Relaxed structures from a DFT study of interstitial Cu at the antiphase boundary on (110) in SiC (F-43m)

They can include metastable forms and reference structures, such as a clean host or a free molecule. Learned potentials proposed many of the starting structures, and made any amorphous part.

A guest at one site (C176CuSi176, charge +1), relaxed in r2SCAN:
353
Lattice="6.1609 -8.7129 0 6.1609 8.7129 0 0 0 34.0665" pbc="T T T"
Si 4.621 -6.326 0.669
Si 7.701 -6.325 0.668
C 6.161 -5.237 0.677
Si 1.54 -1.969 0.669
Si 4.621 -1.969 0.669
Si 7.701 -1.969 0.669
Si 10.782 -1.969 0.669
C 3.08 -0.88 0.676
C 6.161 -0.88 0.677
C 9.241 -0.88 0.677
Si 4.621 2.387 0.668
Si 7.701 2.387 0.669
C 3.08 3.476 0.677
C 6.161 3.476 0.677
C 9.241 3.476 0.677
C 6.161 7.833 0.677
Si 6.161 -8.501 2.217
Si 3.08 -4.145 2.217
Si 6.161 -4.145 2.217
Si 9.241 -4.145 2.217
C 4.621 -3.058 2.202
C 7.701 -3.058 2.202
Si 3.08 0.212 2.216
Si 6.161 0.212 2.217
Si 9.241 0.212 2.217
C 1.54 1.299 2.202
C 4.621 1.299 2.202
C 7.701 1.299 2.203
C 10.782 1.299 2.203
Si 6.161 4.568 2.217
C 4.621 5.655 2.202
C 7.701 5.655 2.202
Si 4.621 -6.325 3.731
Si 7.701 -6.325 3.73
Si 1.54 -1.968 3.73
Si 4.621 -1.968 3.73
Si 7.701 -1.968 3.731
Si 10.781 -1.968 3.731
Si 4.621 2.388 3.73
Si 7.701 2.388 3.731
C 6.161 -5.239 3.77
C 3.08 -0.882 3.769
C 6.161 -0.882 3.77
C 9.241 -0.882 3.77
C 3.08 3.474 3.77
C 6.161 3.474 3.77
C 9.241 3.474 3.77
C 6.161 7.831 3.77
C 4.621 -3.061 5.245
C 7.701 -3.06 5.246
C 1.54 1.296 5.244
C 4.621 1.296 5.244
C 7.701 1.296 5.246
C 10.782 1.296 5.246
C 4.621 5.653 5.246
C 7.701 5.652 5.245
Si 6.161 -8.498 5.316
Si 3.08 -4.142 5.316
Si 6.161 -4.141 5.316
Si 9.241 -4.141 5.316
Si 3.08 0.215 5.314
Si 6.161 0.215 5.316
Si 9.241 0.215 5.317
Si 6.161 4.571 5.316
Si 4.621 -6.334 6.765
Si 7.701 -6.334 6.762
Si 1.54 -1.978 6.762
Si 4.62 -1.978 6.762
Si 7.701 -1.977 6.764
Si 10.782 -1.977 6.764
Si 4.621 2.379 6.762
Si 7.701 2.379 6.765
C 6.161 -5.242 6.898
C 3.08 -0.886 6.895
C 6.161 -0.886 6.899
C 9.241 -0.885 6.9
C 3.08 3.471 6.899
C 6.161 3.471 6.898
C 9.241 3.47 6.899
C 6.161 7.827 6.899
C 6.161 -4.554 8.383
C 3.08 -0.198 8.378
C 6.161 -0.198 8.383
C 9.241 -0.198 8.386
C 3.08 4.16 8.383
C 6.161 4.159 8.383
C 9.241 4.158 8.385
C 6.16 8.515 8.383
Si 4.62 -3.461 8.507
Si 7.701 -3.46 8.508
Si 1.54 0.895 8.502
Si 4.621 0.895 8.502
Si 7.701 0.896 8.51
Si 10.781 0.896 8.51
Si 4.621 5.253 8.508
Si 7.701 5.252 8.507
Si 3.08 -1.299 9.947
Si 6.16 -5.654 9.954
C 4.62 -2.378 10.035
C 7.702 -2.378 10.038
Si 6.161 -1.298 9.955
Si 9.241 -1.297 9.959
C 1.54 1.979 10.029
C 4.62 1.979 10.029
C 7.701 1.977 10.04
C 10.782 1.977 10.04
Si 3.08 3.059 9.953
Si 6.162 3.059 9.954
Si 9.241 3.058 9.958
C 4.62 6.335 10.038
C 7.701 6.335 10.035
Si 6.16 7.415 9.955
C 6.16 -4.556 11.511
Si 4.621 -3.473 11.539
Si 7.702 -3.471 11.543
C 3.08 -0.202 11.503
C 6.161 -0.2 11.515
C 9.241 -0.2 11.519
Si 1.54 0.884 11.527
Si 4.621 0.884 11.527
Si 7.702 0.887 11.547
Si 10.78 0.887 11.547
C 3.08 4.155 11.514
C 6.162 4.157 11.511
C 9.241 4.155 11.516
Si 4.62 5.242 11.543
Si 7.701 5.24 11.539
C 6.161 8.512 11.515
Si 3.08 -1.313 13.031
Si 6.151 -5.638 13.057
C 4.624 -2.386 13.079
C 7.702 -2.381 13.082
Si 6.166 -1.302 13.053
Si 9.241 -1.291 13.065
C 1.534 1.989 13.06
C 4.627 1.989 13.06
C 7.702 1.976 13.089
C 10.781 1.976 13.089
Si 3.08 3.07 13.058
Si 6.171 3.074 13.057
Si 9.241 3.065 13.065
C 4.619 6.332 13.082
C 7.698 6.327 13.079
Si 6.155 7.411 13.053
Si 1.455 0.889 14.537
Si 4.705 0.889 14.537
C 6.159 -4.556 14.612
Si 4.623 -3.474 14.609
Si 7.692 -3.456 14.616
C 3.08 -0.247 14.55
C 6.186 -0.216 14.612
C 9.241 -0.205 14.62
Si 7.716 0.893 14.623
Si 10.767 0.893 14.623
C 3.08 4.177 14.599
C 6.163 4.157 14.612
C 9.241 4.156 14.617
Si 7.699 5.239 14.609
Si 4.63 5.257 14.616
C 6.135 8.497 14.612
Si 6.13 -5.625 16.167
C 4.64 -2.404 16.167
C 7.701 -2.382 16.167
Si 3.08 -1.412 16.167
Si 6.166 -1.293 16.167
Si 9.241 -1.29 16.167
Cu 3.08 0.879 16.167
C 1.477 2.022 16.167
C 4.683 2.022 16.167
C 7.708 1.977 16.167
C 10.774 1.977 16.167
Si 6.192 3.088 16.167
Si 9.241 3.071 16.167
Si 3.08 3.187 16.167
C 4.621 6.331 16.167
C 7.681 6.309 16.167
Si 6.155 7.419 16.167
C 6.159 -4.556 17.722
Si 4.623 -3.474 17.725
Si 7.692 -3.456 17.719
C 6.186 -0.216 17.723
C 9.241 -0.205 17.715
Si 7.716 0.893 17.711
Si 10.767 0.893 17.711
C 3.08 4.177 17.735
C 6.163 4.157 17.722
C 9.241 4.156 17.717
Si 7.699 5.239 17.725
Si 4.63 5.257 17.719
C 6.135 8.497 17.723
C 3.08 -0.247 17.784
Si 1.455 0.889 17.798
Si 4.705 0.889 17.798
C 7.702 1.976 19.246
C 10.781 1.976 19.246
Si 6.151 -5.638 19.278
C 4.624 -2.386 19.255
C 7.702 -2.381 19.253
Si 3.08 -1.313 19.304
Si 6.166 -1.301 19.282
Si 9.241 -1.291 19.27
C 1.534 1.989 19.275
C 4.627 1.989 19.275
Si 3.08 3.07 19.276
Si 6.171 3.074 19.278
Si 9.241 3.065 19.27
C 4.619 6.332 19.253
C 7.698 6.327 19.255
Si 6.156 7.411 19.282
C 6.16 -4.555 20.824
Si 4.621 -3.473 20.796
Si 7.702 -3.47 20.791
C 3.08 -0.201 20.831
C 6.161 -0.2 20.82
C 9.241 -0.2 20.816
Si 1.54 0.884 20.808
Si 4.621 0.884 20.808
Si 7.702 0.887 20.787
Si 10.78 0.887 20.787
C 3.08 4.155 20.821
C 6.162 4.157 20.824
C 9.241 4.155 20.819
Si 4.62 5.242 20.791
Si 7.701 5.24 20.796
C 6.161 8.512 20.82
C 4.62 -2.378 22.299
C 7.702 -2.378 22.296
C 1.54 1.979 22.305
C 4.62 1.979 22.305
C 7.701 1.977 22.295
C 10.782 1.977 22.295
C 4.62 6.335 22.296
C 7.701 6.335 22.299
Si 6.16 -5.654 22.38
Si 3.08 -1.299 22.388
Si 6.161 -1.298 22.38
Si 9.241 -1.297 22.376
Si 3.08 3.059 22.382
Si 6.162 3.059 22.38
Si 9.241 3.058 22.377
Si 6.16 7.415 22.38
Si 4.62 -3.461 23.828
Si 7.701 -3.46 23.826
Si 1.54 0.895 23.832
Si 4.621 0.895 23.832
Si 7.701 0.896 23.825
Si 10.781 0.896 23.825
Si 4.621 5.253 23.826
Si 7.701 5.252 23.828
C 9.241 -0.198 23.949
C 6.161 -4.554 23.952
C 3.08 -0.198 23.957
C 6.161 -0.198 23.951
C 3.08 4.16 23.952
C 6.161 4.159 23.952
C 9.241 4.158 23.95
C 6.161 8.515 23.951
C 6.161 -5.242 25.436
C 3.08 -0.886 25.44
C 6.161 -0.886 25.436
C 9.241 -0.885 25.434
C 3.08 3.471 25.436
C 6.161 3.471 25.436
C 9.241 3.47 25.435
C 6.161 7.827 25.436
Si 4.621 -6.334 25.57
Si 7.701 -6.334 25.573
Si 1.54 -1.978 25.572
Si 4.621 -1.978 25.572
Si 7.701 -1.977 25.57
Si 10.782 -1.977 25.57
Si 4.621 2.379 25.573
Si 7.701 2.379 25.57
Si 6.161 -8.498 27.019
Si 3.08 -4.142 27.018
Si 6.161 -4.141 27.019
Si 9.241 -4.141 27.019
Si 3.08 0.215 27.021
Si 6.161 0.215 27.019
Si 9.241 0.215 27.018
Si 6.161 4.571 27.019
C 4.621 -3.061 27.09
C 7.701 -3.06 27.089
C 1.54 1.296 27.09
C 4.621 1.296 27.09
C 7.701 1.296 27.088
C 10.782 1.296 27.088
C 4.621 5.653 27.089
C 7.701 5.652 27.09
Si 4.621 -6.325 28.603
Si 7.701 -6.325 28.605
C 6.161 -5.239 28.565
Si 1.54 -1.968 28.604
Si 4.621 -1.968 28.604
Si 7.701 -1.968 28.604
Si 10.782 -1.968 28.604
C 3.08 -0.882 28.566
C 6.161 -0.882 28.565
C 9.241 -0.882 28.564
Si 4.621 2.388 28.605
Si 7.701 2.388 28.603
C 3.08 3.474 28.565
C 6.161 3.474 28.565
C 9.241 3.474 28.565
C 6.161 7.831 28.565
Si 6.161 -8.501 30.118
Si 3.08 -4.145 30.118
Si 6.161 -4.145 30.118
Si 9.241 -4.145 30.118
C 4.621 -3.058 30.133
C 7.701 -3.058 30.132
Si 3.08 0.212 30.119
Si 6.161 0.212 30.118
Si 9.241 0.212 30.118
C 1.54 1.299 30.133
C 4.621 1.299 30.133
C 7.701 1.299 30.132
C 10.782 1.299 30.132
Si 6.161 4.568 30.118
C 4.621 5.655 30.132
C 7.701 5.655 30.133
Si 4.621 -6.326 31.666
Si 7.701 -6.325 31.666
C 6.161 -5.237 31.658
Si 1.54 -1.969 31.666
Si 4.621 -1.969 31.666
Si 7.701 -1.969 31.666
Si 10.782 -1.969 31.666
C 3.08 -0.88 31.658
C 6.161 -0.88 31.658
C 9.241 -0.88 31.658
Si 4.621 2.387 31.666
Si 7.701 2.387 31.666
C 3.08 3.476 31.658
C 6.161 3.476 31.658
C 9.241 3.476 31.658
C 6.161 7.833 31.658
Si 6.161 -8.502 33.201
Si 3.08 -4.146 33.201
Si 6.161 -4.146 33.201
Si 9.241 -4.146 33.201
C 4.621 -3.058 33.201
C 7.701 -3.058 33.201
Si 3.08 0.211 33.201
Si 6.161 0.211 33.201
Si 9.241 0.211 33.201
C 1.54 1.299 33.201
C 4.621 1.299 33.201
C 7.701 1.298 33.201
C 10.782 1.298 33.201
Si 6.161 4.567 33.201
C 4.621 5.655 33.201
C 7.701 5.655 33.201

A guest at one site (C176CuSi176, charge +1), relaxed in r2SCAN:
353
Lattice="6.1609 -8.7129 0 6.1609 8.7129 0 0 0 34.0665" pbc="T T T"
Si 4.621 -6.326 0.683
Si 7.701 -6.326 0.686
C 6.161 -5.237 0.686
Si 1.541 -1.969 0.684
Si 4.621 -1.969 0.684
Si 7.701 -1.969 0.684
Si 10.782 -1.969 0.684
C 3.081 -0.881 0.687
C 6.161 -0.881 0.687
C 9.242 -0.88 0.686
Si 4.621 2.387 0.686
Si 7.702 2.387 0.683
C 3.081 3.476 0.688
C 6.161 3.476 0.686
C 9.242 3.476 0.685
C 6.161 7.832 0.687
Si 6.161 -8.502 2.233
Si 3.081 -4.146 2.232
Si 6.161 -4.146 2.232
Si 9.242 -4.146 2.234
C 4.621 -3.059 2.212
C 7.701 -3.059 2.213
Si 3.081 0.211 2.233
Si 6.161 0.211 2.233
Si 9.242 0.211 2.232
C 1.54 1.298 2.213
C 4.621 1.298 2.213
C 7.701 1.298 2.212
C 10.782 1.298 2.212
Si 6.161 4.567 2.232
C 4.621 5.654 2.213
C 7.701 5.654 2.212
Si 4.621 -6.326 3.746
Si 7.701 -6.326 3.747
Si 1.541 -1.97 3.746
Si 4.621 -1.97 3.746
Si 7.701 -1.97 3.747
Si 10.782 -1.97 3.747
Si 4.621 2.387 3.747
Si 7.701 2.387 3.746
C 6.161 -5.24 3.78
C 3.081 -0.884 3.78
C 6.161 -0.884 3.78
C 9.242 -0.883 3.78
C 3.081 3.473 3.781
C 6.161 3.473 3.78
C 9.242 3.473 3.779
C 6.161 7.829 3.78
Si 6.161 -8.5 5.332
Si 3.081 -4.144 5.332
Si 6.161 -4.144 5.332
Si 9.242 -4.144 5.332
C 4.621 -3.063 5.256
C 7.701 -3.063 5.256
Si 3.081 0.213 5.332
Si 6.161 0.213 5.332
Si 9.242 0.213 5.332
C 1.54 1.293 5.256
C 4.621 1.293 5.256
C 7.701 1.294 5.256
C 10.782 1.294 5.256
Si 6.161 4.569 5.332
C 7.701 5.65 5.256
C 4.621 5.65 5.256
Si 4.621 -6.338 6.779
Si 7.701 -6.338 6.779
Si 1.54 -1.981 6.779
Si 4.621 -1.981 6.779
Si 7.701 -1.981 6.779
Si 10.782 -1.981 6.779
Si 4.621 2.375 6.779
Si 7.701 2.375 6.779
C 6.161 -5.245 6.909
C 3.081 -0.889 6.909
C 6.161 -0.888 6.909
C 9.242 -0.888 6.909
C 3.081 3.468 6.909
C 6.161 3.468 6.909
C 9.242 3.468 6.909
C 6.161 7.824 6.909
C 6.161 -4.558 8.394
C 3.081 -0.202 8.394
C 6.161 -0.202 8.394
C 9.242 -0.202 8.394
C 3.081 4.155 8.394
C 6.161 4.155 8.394
C 9.242 4.155 8.394
C 6.161 8.511 8.394
Si 4.621 -3.465 8.523
Si 7.701 -3.465 8.523
Si 1.541 0.891 8.523
Si 4.621 0.891 8.523
Si 7.701 0.891 8.523
Si 10.782 0.891 8.523
Si 4.621 5.248 8.523
Si 7.701 5.248 8.523
Si 6.161 -5.659 9.971
C 4.621 -2.384 10.048
C 7.701 -2.383 10.047
Si 3.081 -1.303 9.97
Si 6.161 -1.303 9.971
Si 9.242 -1.303 9.971
C 1.541 1.973 10.047
C 4.621 1.973 10.047
C 7.701 1.973 10.048
C 10.782 1.973 10.048
Si 3.081 3.054 9.97
Si 6.161 3.054 9.971
Si 9.242 3.054 9.971
C 4.621 6.33 10.047
C 7.701 6.329 10.048
Si 6.161 7.41 9.971
C 6.161 -4.563 11.524
C 3.081 -0.207 11.523
C 6.161 -0.206 11.523
C 9.242 -0.206 11.524
C 9.242 4.15 11.524
C 3.081 4.15 11.522
C 6.161 4.15 11.524
C 6.161 8.506 11.523
Si 4.621 -3.477 11.557
Si 7.701 -3.477 11.556
Si 1.54 0.88 11.555
Si 4.621 0.88 11.555
Si 7.701 0.88 11.557
Si 10.782 0.88 11.557
Si 4.621 5.236 11.556
Si 7.701 5.236 11.557
Si 6.161 -5.657 13.07
C 4.621 -2.388 13.091
C 7.701 -2.387 13.09
Si 3.081 -1.301 13.07
Si 6.161 -1.301 13.07
Si 9.242 -1.3 13.07
C 1.54 1.969 13.09
C 4.621 1.969 13.09
C 7.701 1.969 13.092
C 10.782 1.969 13.092
Si 3.081 3.056 13.068
Si 6.161 3.056 13.07
Si 9.242 3.056 13.071
C 4.621 6.325 13.09
C 7.701 6.325 13.091
Si 6.161 7.412 13.07
C 6.161 -4.566 14.617
Si 4.621 -3.477 14.62
Si 7.701 -3.477 14.617
C 3.081 -0.209 14.616
C 6.161 -0.209 14.617
C 9.242 -0.209 14.618
Si 1.54 0.879 14.616
Si 4.621 0.879 14.616
Si 7.702 0.88 14.62
Si 10.782 0.88 14.62
C 3.081 4.147 14.613
C 6.161 4.147 14.617
C 9.242 4.147 14.619
Si 4.621 5.236 14.617
Si 7.702 5.236 14.62
C 6.161 8.503 14.617
Si 3.081 3.055 16.146
Si 6.16 -5.657 16.154
C 4.621 -2.389 16.161
C 7.701 -2.389 16.159
Si 3.081 -1.301 16.152
Si 6.161 -1.301 16.153
Si 9.242 -1.3 16.154
C 1.54 1.968 16.156
C 4.621 1.968 16.156
C 7.702 1.968 16.162
C 10.782 1.968 16.162
Si 6.162 3.056 16.154
Si 9.242 3.056 16.156
C 4.621 6.324 16.159
C 7.701 6.324 16.161
Si 6.161 7.412 16.153
C 6.16 -4.567 17.704
Si 4.62 -3.478 17.691
Si 7.701 -3.478 17.686
C 3.081 -0.209 17.7
C 6.162 -0.211 17.702
C 9.242 -0.21 17.705
Si 1.539 0.877 17.682
Si 4.623 0.877 17.682
Si 7.702 0.879 17.692
Si 10.781 0.879 17.692
C 3.081 4.146 17.692
C 6.162 4.146 17.704
C 9.242 4.146 17.706
Si 4.622 5.235 17.686
Si 7.702 5.235 17.691
C 6.16 8.502 17.702
Si 6.157 -5.658 19.24
C 4.62 -2.388 19.231
C 7.702 -2.39 19.225
Si 3.081 -1.302 19.235
Si 6.162 -1.304 19.236
Si 9.242 -1.302 19.24
C 1.538 1.966 19.22
C 4.624 1.966 19.22
C 7.702 1.966 19.234
C 10.781 1.966 19.234
Si 3.081 3.046 19.213
Si 6.165 3.055 19.24
Si 9.242 3.055 19.244
C 4.621 6.323 19.225
C 7.702 6.325 19.231
Si 6.16 7.409 19.236
Si 7.695 -3.477 20.747
Si 1.532 0.87 20.737
Si 4.629 0.87 20.737
Si 4.627 5.235 20.747
C 6.156 -4.561 20.8
Si 4.616 -3.474 20.76
C 3.081 -0.203 20.793
C 6.167 -0.215 20.8
C 9.242 -0.213 20.803
Si 7.705 0.877 20.762
Si 10.778 0.877 20.762
C 9.242 4.148 20.805
C 3.081 4.154 20.758
C 6.167 4.152 20.8
Si 7.707 5.239 20.76
C 6.156 8.497 20.8
Si 6.143 -5.652 22.349
C 4.618 -2.381 22.283
C 7.709 -2.403 22.27
Si 3.081 -1.292 22.338
Si 6.178 -1.331 22.333
Si 9.242 -1.31 22.349
C 1.511 1.965 22.251
C 4.65 1.964 22.251
C 7.706 1.965 22.285
C 10.777 1.965 22.285
Si 3.081 3.068 22.258
Si 6.179 3.061 22.349
C 4.613 6.31 22.27
C 7.705 6.332 22.283
Si 6.145 7.382 22.333
Si 9.242 3.055 22.355
Si 4.614 -3.458 23.81
Si 7.689 -3.458 23.807
Si 1.384 0.828 23.756
Si 4.777 0.828 23.756
Si 7.726 0.889 23.812
Si 10.758 0.889 23.812
Si 4.633 5.255 23.807
Si 7.709 5.255 23.81
C 6.154 -4.555 23.942
C 6.23 -0.265 23.938
C 3.081 -0.186 23.941
C 9.242 -0.215 23.942
C 3.081 4.194 23.927
C 6.168 4.158 23.942
C 9.242 4.155 23.941
C 6.093 8.448 23.938
Cu 3.081 2.01 24.308
C 6.111 -5.203 25.443
C 3.081 -0.873 25.425
C 6.172 -0.905 25.439
C 9.242 -0.894 25.433
C 6.212 3.51 25.443
C 9.242 3.475 25.432
C 6.151 7.808 25.439
C 3.081 3.533 25.489
Si 4.602 -6.337 25.566
Si 1.543 -1.981 25.565
Si 4.618 -1.981 25.565
Si 7.709 -1.993 25.573
Si 10.774 -1.993 25.573
Si 7.72 2.376 25.566
Si 7.565 -6.324 25.655
Si 4.757 2.389 25.655
Si 6.146 -8.513 27.03
Si 3.081 -4.138 27.023
Si 6.146 -4.121 27.036
Si 3.081 0.219 27.022
Si 6.176 0.2 27.03
Si 9.242 0.209 27.021
Si 6.176 4.592 27.036
Si 9.242 -4.13 27.062
C 7.701 -3.06 27.101
C 4.612 -3.045 27.096
C 1.523 1.286 27.121
C 4.639 1.286 27.121
C 7.705 1.296 27.088
C 10.779 1.296 27.088
C 4.622 5.653 27.101
C 7.711 5.667 27.096
Si 4.618 -6.325 28.611
Si 7.696 -6.323 28.632
C 6.157 -5.235 28.57
Si 1.544 -1.961 28.616
Si 4.617 -1.961 28.616
Si 7.703 -1.968 28.619
Si 10.781 -1.968 28.619
C 3.081 -0.869 28.572
C 6.165 -0.885 28.576
C 9.242 -0.882 28.571
Si 4.627 2.39 28.632
Si 7.704 2.388 28.611
C 3.081 3.469 28.583
C 6.165 3.478 28.57
C 9.242 3.476 28.568
C 6.158 7.828 28.576
Si 6.159 -8.501 30.133
Si 3.081 -4.143 30.128
Si 6.159 -4.142 30.132
Si 9.242 -4.145 30.14
C 4.619 -3.054 30.139
C 7.702 -3.059 30.143
Si 3.081 0.217 30.135
Si 6.163 0.212 30.133
Si 9.242 0.212 30.129
C 1.538 1.3 30.15
C 4.623 1.3 30.15
C 7.702 1.3 30.138
C 10.781 1.3 30.138
Si 6.164 4.571 30.132
C 4.62 5.654 30.143
C 7.703 5.659 30.139
Si 4.62 -6.325 31.678
Si 7.7 -6.324 31.686
C 6.16 -5.235 31.667
Si 1.541 -1.968 31.68
Si 4.621 -1.968 31.68
Si 7.702 -1.969 31.681
Si 10.782 -1.969 31.681
C 3.081 -0.879 31.667
C 6.162 -0.88 31.668
C 9.242 -0.88 31.666
Si 4.622 2.389 31.686
Si 7.702 2.388 31.678
C 3.081 3.475 31.673
C 6.162 3.478 31.667
C 9.242 3.477 31.665
C 6.161 7.833 31.668
Si 6.161 -8.502 33.216
Si 3.081 -4.146 33.214
Si 6.161 -4.145 33.216
Si 9.242 -4.145 33.219
C 4.621 -3.057 33.209
C 7.701 -3.058 33.211
Si 3.081 0.211 33.217
Si 6.162 0.211 33.216
Si 9.242 0.211 33.215
C 1.54 1.298 33.213
C 4.622 1.298 33.213
C 7.702 1.299 33.209
C 10.782 1.299 33.209
Si 6.162 4.568 33.216
C 4.621 5.655 33.211
C 7.702 5.656 33.209
